Relaxed structures from a DFT study of Ga on As's site at the Ga core of the 90° Shockley partial in GaAs (F-43m)

They can include metastable forms and reference structures, such as a clean host or a free molecule. Learned potentials proposed many of the starting structures, and made any amorphous part.

The defect in the dipole's cell (As287Ga289), relaxed in r2SCAN:
576
Lattice="19.6274 -19.6999 0.0151 21.968 19.6999 -0.0305 0 0 16.0337" pbc="T T T"
As 20.423 -16.824 0.011
Ga 22.714 -15.995 0.009
As 15.679 -13.527 0.011
As 22.62 -13.538 0.006
Ga 18 -12.704 0.012
As 10.983 -10.245 0.023
As 17.969 -10.242 0.011
Ga 20.29 -9.429 0.006
As 20.326 -6.97 0.009
Ga 29.508 -6.213 0.014
Ga 8.595 -6.114 0.02
Ga 15.7 -6.123 0.005
Ga 22.644 -6.15 0.002
As 29.563 -3.753 0.01
As 8.499 -3.658 0.021
As 15.833 -3.657 0.009
As 22.766 -3.69 0.002
Ga 3.807 -2.862 0.015
Ga 18.198 -2.851 0.007
As 18.54 -0.41 0.006
Ga 1.099 0.417 0.023
As 35.443 2.827 0.003
As 21.152 2.88 -0.006
Ga 16.618 3.738 -0.009
Ga 23.48 3.71 -0.008
Ga 37.754 3.714 -0.012
As 30.605 6.108 0.03
As 16.747 6.182 -0.012
As 23.589 6.166 -0.006
Ga 19.021 7.002 -0.012
Ga 25.916 6.978 0
Ga 32.941 6.964 0
As 19.035 9.446 -0.004
As 25.951 9.439 -0.003
Ga 14.431 10.188 0.017
Ga 21.328 10.272 -0.01
Ga 28.275 10.264 0.011
As 21.283 12.725 -0.012
As 28.247 12.728 -0.005
Ga 16.686 13.456 -0.013
Ga 23.585 13.548 -0.013
As 23.471 16.002 -0.022
Ga 18.845 16.796 -0.022
As 3.441 -0.413 0.08
Ga 7.901 0.405 0.056
Ga 30.59 3.622 0.084
As 14.404 12.63 0.063
Ga 31.872 -3.023 0.212
Ga 13.744 0.617 0.419
As 32.428 -0.631 0.722
Ga 11.463 0.622 1.429
As 34.72 -0.62 1.74
As 12.235 -3.568 1.866
As 28.793 -0.478 1.946
Ga 24.332 0.43 1.932
As 10.895 2.938 1.913
As 13.307 6.093 1.946
Ga 8.705 7.001 1.93
As 16.977 -16.814 2.011
Ga 19.281 -15.981 2.015
As 19.167 -13.528 2.013
As 26.044 -13.508 1.984
Ga 14.472 -12.738 2.017
Ga 21.474 -12.712 2.008
As 14.467 -10.255 2.012
As 21.439 -10.257 2.007
As 28.308 -10.267 1.98
Ga 30.623 -9.531 1.987
Ga 9.818 -9.386 2.032
Ga 16.801 -9.423 2.016
Ga 23.742 -9.433 2.003
As 30.609 -7.099 2.001
As 16.839 -6.952 2.022
As 23.77 -6.981 2.004
As 9.827 -6.895 2.021
Ga 26.075 -6.177 1.997
Ga 12.176 -6.05 1.952
Ga 19.179 -6.145 2.014
As 5.022 -3.667 2.028
As 19.308 -3.685 2.021
As 26.168 -3.719 1.996
Ga 35.104 -3.041 2.005
Ga 21.647 -2.852 2.003
Ga 28.472 -2.937 2.01
Ga 14.679 -2.821 2.002
As 21.977 -0.405 1.986
Ga 17.506 0.442 2.029
Ga 39.267 0.432 1.971
As 4.229 2.873 1.998
As 17.744 2.888 1.994
As 24.646 2.876 1.986
Ga 13.22 3.595 2.015
Ga 34.154 3.577 2.007
Ga 20.039 3.699 2.013
Ga 27.015 3.671 1.996
Ga 6.483 3.753 1.957
As 27.093 6.141 1.999
As 34.102 6.078 1.995
As 20.137 6.155 1.996
Ga 15.58 6.949 1.982
Ga 29.439 6.946 2.04
Ga 22.441 6.988 2
As 15.579 9.392 2.014
As 22.476 9.447 1.998
As 29.465 9.434 2.015
Ga 17.868 10.225 2
Ga 24.789 10.273 2
As 17.828 12.676 2.003
As 24.761 12.734 1.995
Ga 20.112 13.519 1.994
Ga 27.079 13.572 2.002
As 20 15.973 1.982
Ga 22.28 16.815 1.98
As 21.951 19.273 1.986
Ga 32.891 -6.314 2.108
Ga 7.341 -2.79 2.066
As 15.204 -0.402 2.092
Ga 4.644 0.426 2.066
As 31.71 2.772 2.136
As 32.854 -3.881 2.235
As 7.031 -0.336 2.203
Ga 31.035 0.395 2.452
As 11.762 -0.382 3.699
Ga 11.177 -2.77 3.931
As 38.07 -0.431 3.913
Ga 27.649 0.404 3.901
Ga 35.688 0.414 3.878
As 9.851 6.233 3.929
Ga 12.167 6.954 3.949
As 20.431 -16.821 4.017
Ga 22.723 -15.993 4.019
As 15.675 -13.539 4.016
As 22.615 -13.542 4.013
Ga 17.997 -12.712 4.014
Ga 24.907 -12.722 4.003
As 10.982 -10.259 4.029
As 17.969 -10.252 4.015
As 24.864 -10.276 4.004
Ga 27.161 -9.484 3.988
Ga 13.305 -9.385 4.01
Ga 20.29 -9.436 4.011
As 20.327 -6.979 4.012
As 27.159 -7.049 4
As 13.323 -6.896 3.991
Ga 29.47 -6.345 4.002
Ga 22.641 -6.152 4.006
Ga 15.681 -6.109 4.03
Ga 8.67 -6.004 4.032
As 29.462 -3.927 3.996
As 36.233 -3.775 4.028
As 22.762 -3.697 4.004
As 15.78 -3.643 4.05
As 8.69 -3.496 4.037
Ga 3.78 -2.876 4.02
Ga 25.076 -2.875 3.996
Ga 18.163 -2.842 4.022
As 3.438 -0.421 4.017
As 25.35 -0.422 3.972
Ga 1.121 0.423 3.994
Ga 20.872 0.426 4.022
As 14.303 2.83 4.029
As 28.155 2.828 4.023
As 21.176 2.873 4.009
As 35.413 2.858 3.995
As 7.545 2.993 3.996
Ga 16.599 3.673 3.993
Ga 23.502 3.704 4
Ga 37.75 3.703 3.977
Ga 9.818 3.811 3.953
As 16.684 6.129 4.001
As 23.603 6.166 3.998
Ga 32.942 6.948 4.009
Ga 18.983 6.954 3.998
Ga 25.931 6.989 4.001
As 12.142 9.396 3.982
As 19.011 9.407 4.002
As 25.972 9.459 4
Ga 14.441 10.176 4.024
Ga 21.308 10.247 4.001
Ga 28.302 10.302 4.011
As 21.27 12.704 3.998
As 28.305 12.786 4.001
Ga 16.686 13.473 4.014
Ga 23.57 13.531 3.995
As 23.452 15.986 3.987
Ga 18.847 16.815 3.979
As 18.517 -0.401 4.073
Ga 14.073 0.371 4.1
Ga 30.573 3.612 4.131
As 30.599 6.099 4.072
As 14.422 12.608 4.071
Ga 31.67 -3.05 4.239
Ga 8.066 0.609 4.294
As 31.156 -0.644 4.768
Ga 10.294 0.6 5.359
As 28.854 -0.628 5.759
As 34.776 -0.483 5.926
Ga 39.244 0.421 5.927
As 10.93 2.924 5.908
As 16.952 -16.823 6.015
Ga 19.262 -15.991 6.018
As 19.155 -13.534 6.023
As 26.043 -13.503 6.019
Ga 14.509 -12.697 6.021
Ga 21.465 -12.719 6.018
As 21.428 -10.263 6.018
As 28.309 -10.262 5.992
As 14.485 -10.23 6.01
Ga 30.619 -9.509 6.004
Ga 9.818 -9.392 6.033
Ga 16.817 -9.419 6.02
Ga 23.732 -9.443 6.006
As 30.608 -7.074 6.024
As 16.855 -6.96 6.02
As 23.754 -6.993 6.012
As 9.827 -6.901 6.033
Ga 26.06 -6.206 6.005
Ga 12.174 -6.054 6.018
Ga 19.189 -6.147 6.017
As 26.128 -3.759 6.008
As 4.994 -3.7 6.016
As 19.317 -3.693 6.014
As 12.228 -3.569 6.021
Ga 28.427 -3.033 5.981
Ga 21.655 -2.862 6.011
Ga 35.077 -2.948 6.015
Ga 7.299 -2.811 6.021
As 21.988 -0.416 6.017
Ga 24.308 0.439 5.996
As 4.215 2.877 6.015
As 17.705 2.864 6.012
As 24.634 2.882 6.01
Ga 13.224 3.707 5.996
Ga 20.024 3.685 6.004
Ga 26.986 3.698 6.003
Ga 34.235 3.692 6.037
Ga 6.476 3.757 6.023
As 20.127 6.144 6.004
As 13.261 6.152 5.974
As 27.083 6.16 6.013
As 34.156 6.155 6.012
Ga 15.561 6.948 6.006
Ga 8.711 7.002 5.954
Ga 22.437 6.974 6.001
Ga 29.424 6.974 6.049
As 15.575 9.391 6.03
As 22.47 9.433 6.003
As 29.459 9.451 6.023
Ga 17.868 10.214 6.006
Ga 24.784 10.256 6.003
As 17.838 12.661 6.006
As 24.749 12.715 5.999
Ga 20.114 13.526 5.999
Ga 27.064 13.546 5.999
As 20.002 15.985 5.987
Ga 22.283 16.825 5.989
As 21.968 19.286 5.963
Ga 32.9 -6.301 6.084
Ga 14.643 -2.793 6.082
As 6.743 -0.402 6.096
Ga 4.462 0.414 6.056
Ga 17.333 0.42 6.081
As 31.911 2.823 6.15
As 32.867 -3.865 6.168
As 14.944 -0.353 6.241
Ga 32.55 0.44 6.457
As 10.19 -0.387 7.66
Ga 10.811 -2.773 7.925
As 25.51 -0.423 7.937
Ga 27.903 0.415 7.895
Ga 35.928 0.391 7.882
Ga 9.857 3.77 7.924
As 20.414 -16.824 8.025
Ga 22.702 -15.994 8.024
As 15.679 -13.526 8.029
As 22.618 -13.536 8.021
Ga 17.999 -12.701 8.032
Ga 24.902 -12.678 8.011
As 10.982 -10.248 8.041
As 17.967 -10.239 8.033
As 24.877 -10.235 8.012
Ga 13.315 -9.412 8.02
Ga 20.289 -9.428 8.025
Ga 27.182 -9.438 7.997
As 20.324 -6.97 8.028
As 27.202 -6.991 8.01
As 13.356 -6.94 8
Ga 22.643 -6.151 8.02
Ga 29.508 -6.213 8.022
Ga 8.594 -6.115 8.038
Ga 15.706 -6.139 8.031
As 29.564 -3.752 8.022
As 36.226 -3.797 8.002
As 8.5 -3.659 8.038
As 15.837 -3.687 8.035
As 22.765 -3.691 8.02
Ga 3.804 -2.866 8.032
Ga 18.195 -2.865 8.026
Ga 25.086 -2.865 8.009
As 18.541 -0.422 8.026
As 38.223 -0.436 7.965
Ga 1.096 0.417 8.037
Ga 20.861 0.424 8.004
As 35.444 2.828 8.02
As 7.614 2.879 7.996
As 21.152 2.872 8.012
As 28.197 2.854 7.981
As 14.368 2.992 8.003
Ga 16.649 3.75 8.015
Ga 23.482 3.708 8.009
Ga 37.754 3.715 8.005
As 30.606 6.106 8.047
As 9.838 6.204 7.952
As 16.714 6.184 8.015
As 23.588 6.163 8.011
Ga 12.137 6.98 7.971
Ga 19.008 6.987 8.01
Ga 25.916 6.976 8.017
Ga 32.941 6.962 8.018
As 12.134 9.408 7.989
As 19.024 9.434 8.015
As 25.949 9.438 8.014
Ga 14.432 10.198 8.033
Ga 21.32 10.262 8.008
Ga 28.274 10.262 8.028
As 21.279 12.718 8.005
As 28.245 12.726 8.012
Ga 16.687 13.46 8.003
Ga 23.581 13.543 8.004
As 23.468 15.998 7.995
Ga 18.846 16.798 7.995
As 3.436 -0.416 8.093
Ga 7.896 0.4 8.079
Ga 30.593 3.62 8.101
As 14.404 12.638 8.078
Ga 31.872 -3.022 8.228
Ga 13.89 0.617 8.313
As 32.428 -0.631 8.738
Ga 11.641 0.617 9.332
As 34.721 -0.618 9.757
As 12.242 -3.56 9.88
Ga 24.333 0.427 9.948
As 10.96 2.938 9.904
Ga 13.205 3.829 9.946
As 16.976 -16.814 10.029
Ga 19.279 -15.981 10.034
As 19.168 -13.528 10.031
As 26.039 -13.507 9.998
Ga 14.473 -12.738 10.036
Ga 21.474 -12.711 10.025
As 14.468 -10.254 10.032
As 21.439 -10.256 10.025
As 28.303 -10.257 9.996
Ga 30.613 -9.51 10.004
Ga 9.819 -9.383 10.049
Ga 16.8 -9.419 10.043
Ga 23.743 -9.432 10.021
As 30.606 -7.083 10.016
As 23.771 -6.98 10.022
As 9.83 -6.892 10.037
Ga 26.077 -6.177 10.015
Ga 19.179 -6.144 10.036
Ga 12.178 -6.041 9.967
As 5.019 -3.67 10.044
As 19.306 -3.685 10.044
As 26.168 -3.72 10.013
Ga 35.104 -3.038 10.022
Ga 21.646 -2.855 10.022
Ga 28.474 -2.941 10.026
Ga 14.686 -2.797 10.012
As 28.793 -0.481 9.963
As 21.978 -0.408 10.004
Ga 39.268 0.433 9.988
As 4.213 2.871 10.009
As 17.724 2.875 10.022
As 24.653 2.873 9.998
Ga 34.156 3.577 10.026
Ga 20.029 3.7 10.018
Ga 27.021 3.67 10.01
Ga 6.464 3.752 9.965
As 27.096 6.14 10.014
As 34.103 6.079 10.013
As 13.269 6.244 9.995
As 20.134 6.154 10.015
Ga 8.698 7.012 9.951
Ga 15.577 6.981 10.019
Ga 22.44 6.987 10.016
As 15.582 9.417 10.034
As 22.474 9.445 10.015
As 29.466 9.435 10.031
Ga 17.871 10.237 10.02
Ga 24.788 10.272 10.017
As 17.831 12.685 10.02
As 24.76 12.733 10.012
Ga 20.115 13.522 10.011
Ga 27.077 13.57 10.019
As 20.001 15.977 9.999
Ga 22.28 16.817 9.997
As 21.953 19.274 10.003
As 16.838 -6.947 10.057
Ga 32.891 -6.309 10.126
Ga 7.339 -2.792 10.082
As 15.217 -0.394 10.105
Ga 4.632 0.424 10.08
Ga 17.507 0.421 10.053
Ga 29.441 6.947 10.056
As 7.013 -0.341 10.217
As 31.712 2.771 10.154
As 32.854 -3.877 10.252
Ga 31.036 0.395 10.469
As 11.763 -0.351 11.662
Ga 11.191 -2.736 11.937
As 38.071 -0.429 11.93
Ga 27.65 0.403 11.918
Ga 35.689 0.415 11.896
As 14.279 2.888 11.903
Ga 9.808 3.806 11.911
As 9.841 6.236 11.942
As 20.43 -16.821 12.035
Ga 22.721 -15.993 12.036
As 15.676 -13.538 12.034
As 22.615 -13.542 12.03
Ga 17.998 -12.712 12.034
Ga 24.908 -12.723 12.02
As 10.984 -10.254 12.046
As 17.972 -10.252 12.036
As 24.866 -10.276 12.022
Ga 27.162 -9.482 12.01
Ga 13.307 -9.377 12.027
Ga 20.292 -9.436 12.03
As 20.329 -6.978 12.032
As 27.16 -7.048 12.019
As 13.325 -6.885 12.008
Ga 29.471 -6.345 12.026
Ga 22.644 -6.152 12.025
Ga 8.674 -5.994 12.046
As 29.462 -3.927 12.016
As 36.235 -3.77 12.046
As 22.763 -3.696 12.022
As 8.699 -3.486 12.05
Ga 3.78 -2.876 12.037
Ga 25.078 -2.875 12.014
Ga 18.163 -2.83 12.045
As 3.437 -0.421 12.038
As 25.351 -0.422 11.99
Ga 1.12 0.423 12.014
Ga 20.88 0.429 12.041
As 28.156 2.828 12.04
As 21.183 2.876 12.008
As 35.414 2.859 12.013
As 7.535 2.988 11.988
Ga 16.582 3.685 12.022
Ga 23.507 3.706 12.004
Ga 37.751 3.703 11.996
As 16.685 6.139 12.02
As 23.607 6.168 12.012
Ga 12.137 7.019 11.999
Ga 18.984 6.96 12.018
Ga 25.934 6.991 12.015
Ga 32.943 6.951 12.026
As 12.127 9.445 12.01
As 19.013 9.412 12.019
As 25.975 9.461 12.016
Ga 14.44 10.187 12.048
Ga 21.309 10.25 12.019
Ga 28.304 10.306 12.027
As 21.271 12.706 12.014
As 28.308 12.79 12.017
Ga 16.687 13.478 12.032
Ga 23.571 13.533 12.013
As 23.452 15.987 12.004
Ga 18.848 16.818 11.996
Ga 15.675 -6.078 12.061
As 15.77 -3.597 12.083
As 18.527 -0.391 12.1
Ga 14.057 0.431 12.083
Ga 30.574 3.613 12.148
As 30.601 6.101 12.089
As 14.423 12.617 12.09
Ga 31.67 -3.049 12.257
Ga 8.054 0.602 12.297
As 31.156 -0.644 12.786
Ga 10.294 0.62 13.324
As 28.854 -0.627 13.778
As 34.775 -0.483 13.943
Ga 39.245 0.421 13.946
As 10.895 2.936 13.87
Ga 13.205 3.655 13.917
As 16.955 -16.823 14.034
Ga 19.266 -15.994 14.038
As 19.158 -13.537 14.04
As 26.043 -13.506 14.036
Ga 14.509 -12.696 14.038
Ga 21.467 -12.721 14.036
As 21.431 -10.265 14.036
As 28.31 -10.266 14.013
As 14.485 -10.227 14.027
Ga 30.618 -9.505 14.044
Ga 9.821 -9.384 14.049
Ga 16.816 -9.413 14.037
Ga 23.734 -9.444 14.025
As 16.856 -6.951 14.036
As 23.757 -6.994 14.03
As 9.832 -6.89 14.049
Ga 26.062 -6.206 14.025
Ga 19.191 -6.142 14.035
Ga 12.18 -6.036 14.032
As 26.129 -3.759 14.027
As 4.997 -3.698 14.033
As 19.319 -3.687 14.032
As 12.232 -3.543 14.033
Ga 28.428 -3.032 14.001
Ga 21.656 -2.858 14.028
Ga 35.077 -2.948 14.033
Ga 7.303 -2.811 14.032
As 21.992 -0.412 14.037
Ga 24.311 0.442 14.014
As 4.221 2.878 14.029
As 17.738 2.9 14.024
As 24.63 2.886 14.023
Ga 20.044 3.696 14.004
Ga 26.984 3.7 14.017
Ga 6.486 3.753 14.027
As 13.256 6.136 13.966
As 20.14 6.154 14.017
As 27.084 6.162 14.028
As 34.156 6.157 14.029
Ga 15.554 6.942 14.031
Ga 8.71 6.995 13.969
Ga 22.445 6.981 14.015
As 15.576 9.388 14.047
As 22.475 9.439 14.02
As 29.461 9.456 14.039
Ga 17.868 10.215 14.023
Ga 24.788 10.26 14.019
As 17.838 12.663 14.022
As 24.752 12.719 14.015
Ga 20.115 13.528 14.016
Ga 27.066 13.549 14.014
As 20.002 15.986 14.004
Ga 22.284 16.827 14.006
As 21.969 19.286 13.983
As 30.607 -7.071 14.054
Ga 32.899 -6.301 14.105
Ga 14.632 -2.705 14.119
As 6.745 -0.403 14.113
Ga 4.464 0.417 14.075
Ga 17.355 0.474 14.098
Ga 34.234 3.693 14.055
Ga 29.425 6.977 14.065
As 32.867 -3.865 14.187
As 31.91 2.824 14.168
As 14.928 -0.196 14.285
Ga 32.55 0.44 14.475
As 10.205 -0.391 15.647
Ga 10.81 -2.78 15.94
Ga 27.903 0.417 15.913
Ga 35.927 0.39 15.899
Ga 14.332 3.145 15.922
Ga 9.864 3.767 15.91
Ga 24.905 -12.682 16.028
As 24.879 -10.238 16.03
Ga 13.315 -9.408 16.035
Ga 27.184 -9.443 16.016
As 27.202 -6.995 16.03
As 13.354 -6.933 16.014
As 36.225 -3.801 16.019
Ga 25.086 -2.862 16.026
As 25.51 -0.42 15.955
As 38.222 -0.438 15.982
Ga 20.862 0.433 16.021
As 7.617 2.88 16.01
As 28.191 2.857 15.998
As 9.847 6.197 15.966
Ga 12.163 6.928 15.987
As 12.143 9.37 16.015
